Relaxed surfaces of URuSb2 (P4/nmm)

Miller indices refer to the conventional cell with roughly a = 4.4 Å, c = 9.5 Å. A slab's termination, or an adsorbate's site, needn't be the most stable one. Unless it was free, the lattice is the bulk crystal's, which may come from another functional.

A (001) slab (2 Ru, 4 Sb and 2 U atoms, net moment 0.4 μB), relaxed in RPBE with the first 4 atoms held:
8
Lattice="4.4218 0 0 0 4.4218 0 0 0 22.2186" pbc="T T F"
Ru 3.316 1.105 9.845
Ru 1.105 3.316 9.845
Sb 3.316 3.316 11.448
U 1.105 1.105 11.98
Sb 1.105 1.105 7.969
U 3.316 3.316 8.058
Sb 3.316 1.105 14.518
Sb 1.105 3.316 14.518

A (001) slab (2 Ru, 4 Sb and 2 U atoms, net moment 0.2 μB), relaxed in RPBE with the first 4 atoms held:
8
Lattice="4.4218 0 0 0 4.4218 0 0 0 22.2186" pbc="T T F"
Sb 1.105 1.105 6.719
U 3.316 3.316 6.808
Ru 3.316 1.105 8.595
Ru 1.105 3.316 8.595
Sb 3.316 3.316 10.344
U 1.105 1.105 10.708
Sb 3.316 1.105 13.289
Sb 1.105 3.316 13.289

A (001) slab with H added as an adsorbate (1 H, 4 Ru, 8 Sb and 4 U atoms, net moment 0.8 μB), relaxed in RPBE with the first 8 atoms held:
17
Lattice="4.4218 4.4218 0 -4.4218 4.4218 0 0 0 22.2186" pbc="T T F"
Sb 1.105 1.105 6.719
Sb 1.105 5.527 6.719
U -1.105 3.316 6.808
U 3.316 3.316 6.808
Ru -1.105 1.105 8.595
Ru -3.316 3.316 8.595
Ru 1.105 3.316 8.595
Ru -1.105 5.527 8.595
Sb -1.105 3.314 10.316
Sb 3.316 3.319 10.316
U 1.097 1.106 10.736
U 1.114 5.527 10.736
Sb -1.105 5.525 13.205
Sb -1.105 1.105 13.261
Sb -3.316 3.316 13.307
Sb 1.106 3.316 13.307
H -1.105 5.529 14.928

A (001) slab with CO added as an adsorbate (1 C, 1 O, 4 Ru, 8 Sb and 4 U atoms, net moment 1.1 μB), relaxed in RPBE with the first 8 atoms held:
18
Lattice="4.4218 4.4218 0 -4.4218 4.4218 0 0 0 22.2186" pbc="T T F"
Sb -1.105 1.105 6.451
Sb -3.316 3.316 6.451
Sb 1.105 3.316 6.451
Sb -1.105 5.527 6.451
U 1.105 1.105 8.989
U 1.105 5.527 8.989
Sb -1.105 3.316 9.52
Sb 3.316 3.316 9.52
Ru -1.109 1.12 11.209
Ru -3.303 3.318 11.203
Ru 1.091 3.318 11.21
Ru -1.109 5.514 11.205
U -1.098 3.313 12.994
U 3.303 3.323 13.047
Sb -3.315 5.52 12.967
Sb 1.098 5.538 12.966
C 3.211 3.371 15.495
O 3.158 3.399 16.656
